Relaxed crystal structures

CuNi2CrO6 (R-3m), relaxed in r2SCAN+U:
{"group": "R-3m", "cell": {"a": 2.88, "c": 42.943}, "sites": [["Cu", "3a", 0, 0, 0], ["Ni", "6c", 0, 0, 0.3992], ["Cr", "3b", 0, 0, 0.5], ["O", "6c", 0, 0, 0.0421], ["O", "6c", 0, 0, 0.1448], ["O", "6c", 0, 0, 0.2461]]}

CuNi2CrO6 (P21/m), relaxed in r2SCAN+U:
{"group": "P2_1/m", "cell": {"a": 5.02, "b": 5.937, "c": 6.923, "beta": 90.58}, "sites": [["Cr", "2e", 0.8199, 0.75, 0.0896], ["Ni", "4f", 0.3258, -0.0048, 0.3383], ["Cu", "2e", 0.8539, 0.25, 0.3347], ["O", "2e", 0.1733, 0.25, 0.1607], ["O", "2e", 0.1335, 0.75, 0.1703], ["O", "4f", 0.6693, 0.9764, 0.1677], ["O", "2c", 0, 0, 0.5], ["O", "2e", 0.5288, 0.25, 0.4807]]}

CuNi2CrO6 (R3), relaxed in r2SCAN+U:
{"group": "R3", "cell": {"a": 4.923, "c": 13.414}, "sites": [["Cr", "3a", 0, 0, 0.155], ["Cu", "3a", 0, 0, 0.3556], ["Ni", "3a", 0, 0, 0.6538], ["Ni", "3a", 0, 0, 0.8521], ["O", "9b", 0.3011, 0.0001, 0.2522], ["O", "9b", 0.6835, -0.014, 0.7558]]}

CuNi2CrO6 (P21/m), relaxed in r2SCAN+U:
{"group": "P2_1/m", "cell": {"a": 5.105, "b": 5.902, "c": 27.972, "beta": 93.36}, "sites": [["Cu", "2a", 0, 0, 0], ["Cu", "4f", 0.6153, -0.0012, 0.1647], ["Cu", "2e", 0.7851, 0.25, 0.3293], ["Cr", "2e", 0.4908, 0.25, 0.0605], ["Cr", "2e", 0.1202, 0.75, 0.1047], ["Cr", "2e", 0.107, 0.25, 0.2249], ["Cr", "2e", 0.7519, 0.75, 0.2698], ["Ni", "4f", 0.2731, 0.9915, 0.3278], ["Ni", "4f", 0.6395, -0.0047, 0.4122], ["Ni", "2e", 0.1438, 0.25, 0.415], ["Ni", "2e", 0.1289, 0.75, 0.413], ["Ni", "2c", 0, 0, 0.5], ["Ni", "2e", 0.5015, 0.25, 0.5], ["O", "4f", 0.6384, 0.0308, 0.0429], ["O", "2e", 0.1731, 0.25, 0.0358], ["O", "2e", 0.1151, 0.75, 0.0431], ["O", "4f", 0.9725, 0.9691, 0.1226], ["O", "2e", 0.4369, 0.75, 0.1291], ["O", "2e", 0.4965, 0.25, 0.122], ["O", "4f", 0.2579, 0.0311, 0.2081], ["O", "2e", 0.792, 0.25, 0.2008], ["O", "2e", 0.7273, 0.75, 0.2089], ["O", "2e", 0.1033, 0.25, 0.2875], ["O", "2e", 0.07, 0.75, 0.2887], ["O", "4f", 0.6104, 0.9847, 0.2899], ["O", "4f", 0.9686, 0.0153, 0.3725], ["O", "2e", 0.4674, 0.25, 0.3684], ["O", "2e", 0.4304, 0.75, 0.373], ["O", "4f", 0.3206, -0.001, 0.4569], ["O", "2e", 0.8183, 0.25, 0.4568], ["O", "2e", 0.8202, 0.75, 0.4561]]}

CuNi2CrO6 (P1), relaxed in r2SCAN+U:
{"group": "P1", "cell": {"a": 4.96, "b": 6.119, "c": 28.082, "alpha": 90, "beta": 89.77, "gamma": 89.97}, "sites": [["Ni", "1a", 0, 0, 0], ["Ni", "1a", 0, 0.5, 0], ["Ni", "1a", 0.6108, -0.0007, 0.1621], ["Ni", "1a", 0.6113, 0.5003, 0.162], ["Ni", "1a", 0.389, 0.0006, 0.838], ["Ni", "1a", 0.3888, 0.4997, 0.838], ["Ni", "1a", 0.2429, 0.9925, 0.3253], ["Ni", "1a", 0.2385, 0.5113, 0.3252], ["Ni", "1a", 0.7514, 0.2481, 0.324], ["Ni", "1a", 0.7593, 0.0092, 0.6748], ["Ni", "1a", 0.7591, 0.4901, 0.6749], ["Ni", "1a", 0.2473, 0.7497, 0.6755], ["Ni", "1a", 0.4303, 0.0028, 0.5926], ["Ni", "1a", 0.43, 0.4945, 0.5925], ["Ni", "1a", 0.9444, 0.2506, 0.592], ["Ni", "1a", 0.9271, 0.7493, 0.5901], ["Cu", "1a", 0.6168, 0.0752, 0.4115], ["Cu", "1a", 0.6223, 0.5845, 0.4085], ["Cu", "1a", 0.1141, 0.3151, 0.4115], ["Cu", "1a", 0.1046, 0.822, 0.4126], ["Cu", "1a", 0.0586, 0.0747, 0.5032], ["Cu", "1a", 0.0602, 0.5733, 0.5024], ["Cu", "1a", 0.5596, 0.3273, 0.5021], ["Cu", "1a", 0.5563, 0.8222, 0.5029], ["Cr", "1a", 0.5032, 0.2499, 0.058], ["Cr", "1a", 0.4968, 0.75, 0.942], ["Cr", "1a", 0.1077, 0.7498, 0.1042], ["Cr", "1a", 0.8923, 0.2502, 0.8958], ["Cr", "1a", 0.1142, 0.2503, 0.2201], ["Cr", "1a", 0.886, 0.7501, 0.7798], ["Cr", "1a", 0.7384, 0.7505, 0.2658], ["Cr", "1a", 0.2619, 0.2502, 0.7342], ["O", "1a", 0.6615, 0.0367, 0.0395], ["O", "1a", 0.6614, 0.4632, 0.0395], ["O", "1a", 0.1869, 0.25, 0.0358], ["O", "1a", 0.1152, 0.75, 0.044], ["O", "1a", 0.3385, 0.9633, 0.9605], ["O", "1a", 0.3386, 0.5368, 0.9605], ["O", "1a", 0.8131, 0.75, 0.9641], ["O", "1a", 0.8848, 0.25, 0.956], ["O", "1a", 0.9497, 0.9632, 0.1226], ["O", "1a", 0.9499, 0.5363, 0.1225], ["O", "1a", 0.424, 0.7498, 0.1263], ["O", "1a", 0.4955, 0.2499, 0.1181], ["O", "1a", 0.0503, 0.0367, 0.8774], ["O", "1a", 0.0503, 0.4636, 0.8774], ["O", "1a", 0.576, 0.2502, 0.8737], ["O", "1a", 0.5047, 0.75, 0.8819], ["O", "1a", 0.2758, 0.0371, 0.2025], ["O", "1a", 0.276, 0.463, 0.2024], ["O", "1a", 0.8007, 0.2499, 0.1975], ["O", "1a", 0.7284, 0.7495, 0.2057], ["O", "1a", 0.7239, 0.9629, 0.7975], ["O", "1a", 0.7242, 0.5373, 0.7976], ["O", "1a", 0.1992, 0.7502, 0.8026], ["O", "1a", 0.2713, 0.2503, 0.7943], ["O", "1a", 0.5924, 0.9764, 0.2856], ["O", "1a", 0.5895, 0.5265, 0.2858], ["O", "1a", 0.0559, 0.7517, 0.2843], ["O", "1a", 0.0947, 0.2507, 0.2812], ["O", "1a", 0.4088, 0.0252, 0.7144], ["O", "1a", 0.4088, 0.4752, 0.7144], ["O", "1a", 0.9442, 0.2499, 0.7157], ["O", "1a", 0.9058, 0.7501, 0.7188], ["O", "1a", 0.9161, 0.0154, 0.3679], ["O", "1a", 0.911, 0.4726, 0.3653], ["O", "1a", 0.4088, 0.24, 0.3622], ["O", "1a", 0.3744, 0.7451, 0.3669], ["O", "1a", 0.0836, 0.9802, 0.6325], ["O", "1a", 0.0828, 0.5203, 0.6324], ["O", "1a", 0.5876, 0.7499, 0.6369], ["O", "1a", 0.6172, 0.2499, 0.6321], ["O", "1a", 0.3367, 0.1656, 0.457], ["O", "1a", 0.3391, 0.6638, 0.4567], ["O", "1a", 0.8353, 0.4231, 0.4562], ["O", "1a", 0.8349, 0.9189, 0.4579], ["O", "1a", 0.7718, -0.0116, 0.5495], ["O", "1a", 0.7758, 0.4879, 0.5493], ["O", "1a", 0.2781, 0.2376, 0.5498], ["O", "1a", 0.2774, 0.7359, 0.5497]]}

CuNi2CrO6 (I41/amd), relaxed in r2SCAN+U:
{"group": "I4_1/amd", "origin": 2, "cell": {"a": 5.919, "c": 23.53}, "sites": [["Cu", "8c", 0, 0, 0], ["Ni", "16h", 0, 0.0049, 0.1638], ["Cr", "8e", 0, 0.25, 0.2955], ["O", "16h", 0, 0.0083, 0.4183], ["O", "16h", 0, 0.0213, 0.2535], ["O", "16h", 0, 0.031, 0.9204]]}

CuNi2CrO6 (P-1), relaxed in r2SCAN+U:
{"group": "P-1", "cell": {"a": 5.041, "b": 6.015, "c": 7.476, "alpha": 81.63, "beta": 70.22, "gamma": 92.44}, "sites": [["Cr", "2i", 0.7822, 0.7358, 0.0897], ["Ni", "2i", 0.1549, 0.9142, 0.3294], ["Ni", "2i", 0.1781, 0.4274, 0.334], ["Cu", "2i", 0.6642, 0.1756, 0.3368], ["O", "2i", 0.0819, 0.2065, 0.1584], ["O", "2i", 0.049, 0.707, 0.171], ["O", "2i", 0.5967, 0.9438, 0.1711], ["O", "2i", 0.5853, 0.495, 0.1601], ["O", "2i", 0.7399, 0.8639, 0.5297], ["O", "2i", 0.7851, 0.3458, 0.5017]]}

CuNi2CrO6 (P-1), relaxed in r2SCAN+U:
{"group": "P-1", "cell": {"a": 5.01, "b": 6.061, "c": 14.192, "alpha": 102, "beta": 90.26, "gamma": 90.12}, "sites": [["Cu", "1a", 0, 0, 0], ["Cu", "1h", 0.5, 0.5, 0.5], ["Cu", "2i", 0.1512, 0.9224, 0.3229], ["Ni", "1c", 0, 0.5, 0], ["Ni", "1f", 0.5, 0, 0.5], ["Ni", "2i", 0.0017, 0.7446, 0.4975], ["Ni", "2i", 0.3525, 0.8249, 0.6711], ["Ni", "2i", 0.3604, 0.3377, 0.6714], ["Cr", "2i", 0.1374, 0.3507, 0.2101], ["Cr", "2i", 0.4913, 0.1909, 0.8821], ["O", "2i", 0.0059, 0.8622, 0.749], ["O", "2i", 0.0229, 0.4141, 0.7511], ["O", "2i", 0.1274, 0.2933, 0.0905], ["O", "2i", 0.1662, 0.0396, 0.5926], ["O", "2i", 0.1998, 0.7802, 0.0723], ["O", "2i", 0.2066, 0.5378, 0.5792], ["O", "2i", 0.3246, 0.4213, 0.9175], ["O", "2i", 0.314, 0.7573, 0.4079], ["O", "2i", 0.3363, 0.9928, 0.9186], ["O", "2i", 0.3528, 0.2317, 0.4298], ["O", "2i", 0.4525, 0.3791, 0.2504], ["O", "2i", 0.4899, 0.8791, 0.2444]]}
